Relaxed crystal structures

Na5InO4 (Pmmn), relaxed in r2SCANh:
{"group": "Pmmn", "origin": 2, "cell": {"a": 7.548, "b": 7.347, "c": 5.437}, "sites": [["In", "2a", 0.25, 0.25, 0.2794], ["Na", "2b", 0.25, 0.75, 0.303], ["Na", "8g", 0.9447, 0.9899, 0.2443], ["O", "4e", 0.25, 0.0123, 0.0786], ["O", "4f", 0.017, 0.25, 0.4828]]}

KInO2 (R-3m), relaxed in r2SCANh:
{"group": "R-3m", "cell": {"a": 3.298, "c": 18.272}, "sites": [["K", "3a", 0, 0, 0], ["In", "3b", 0, 0, 0.5], ["O", "6c", 0, 0, 0.2284]]}

RbK2In3O6 (P-3m1), relaxed in r2SCAN:
{"group": "P-3m1", "cell": {"a": 3.322, "c": 18.605}, "sites": [["Rb", "1a", 0, 0, 0], ["K", "2d", "1/3", "2/3", 0.6637], ["In", "1b", 0, 0, 0.5], ["In", "2d", "1/3", "2/3", 0.1727], ["O", "2d", "1/3", "2/3", 0.888], ["O", "2c", 0, 0, 0.2334], ["O", "2d", "1/3", "2/3", 0.4392]]}

RbNaIn2O4 (R-3m), relaxed in r2SCAN:
{"group": "R-3m", "cell": {"a": 3.294, "c": 35.513}, "sites": [["Rb", "3a", 0, 0, 0], ["Na", "3b", 0, 0, 0.5], ["In", "6c", 0, 0, 0.2425], ["O", "6c", 0, 0, 0.1231], ["O", "6c", 0, 0, 0.3921]]}

RbK2NaIn4O8 (R-3m), relaxed in r2SCANh:
{"group": "R-3m", "cell": {"a": 3.291, "c": 71.963}, "sites": [["Rb", "3a", 0, 0, 0], ["Na", "3b", 0, 0, 0.5], ["K", "6c", 0, 0, 0.2463], ["In", "6c", 0, 0, 0.1294], ["In", "6c", 0, 0, 0.378], ["O", "6c", 0, 0, 0.0604], ["O", "6c", 0, 0, 0.1882], ["O", "6c", 0, 0, 0.3044], ["O", "6c", 0, 0, 0.447]]}

CsNaIn2O4 (R-3m), relaxed in r2SCANh:
{"group": "R-3m", "cell": {"a": 3.329, "c": 36.261}, "sites": [["Cs", "3a", 0, 0, 0], ["Na", "3b", 0, 0, 0.5], ["In", "6c", 0, 0, 0.2401], ["O", "6c", 0, 0, 0.1241], ["O", "6c", 0, 0, 0.3959]]}

KInO2 (Pbca), relaxed in r2SCAN:
{"group": "Pbca", "cell": {"a": 5.592, "b": 11.21, "c": 17.969}, "sites": [["K", "8c", 0.752, -0.0025, 0.0627], ["K", "8c", 0.7613, 0.2564, 0.1878], ["In", "8c", 0.2898, 0.0225, 0.1874], ["In", "8c", 0.2932, 0.2721, 0.0624], ["O", "8c", 0.6586, 0.2527, 0.0422], ["O", "8c", 0.2594, 0.4542, 0.0831], ["O", "8c", 0.3484, 0.4947, 0.2913], ["O", "8c", 0.2345, 0.2034, 0.1663]]}

KInO2 (P63/mmc), relaxed in r2SCAN:
{"group": "P6_3/mmc", "cell": {"a": 3.305, "c": 12.227}, "sites": [["In", "2a", 0, 0, 0], ["K", "2d", "1/3", "2/3", 0.75], ["O", "4f", "1/3", "2/3", 0.093]]}
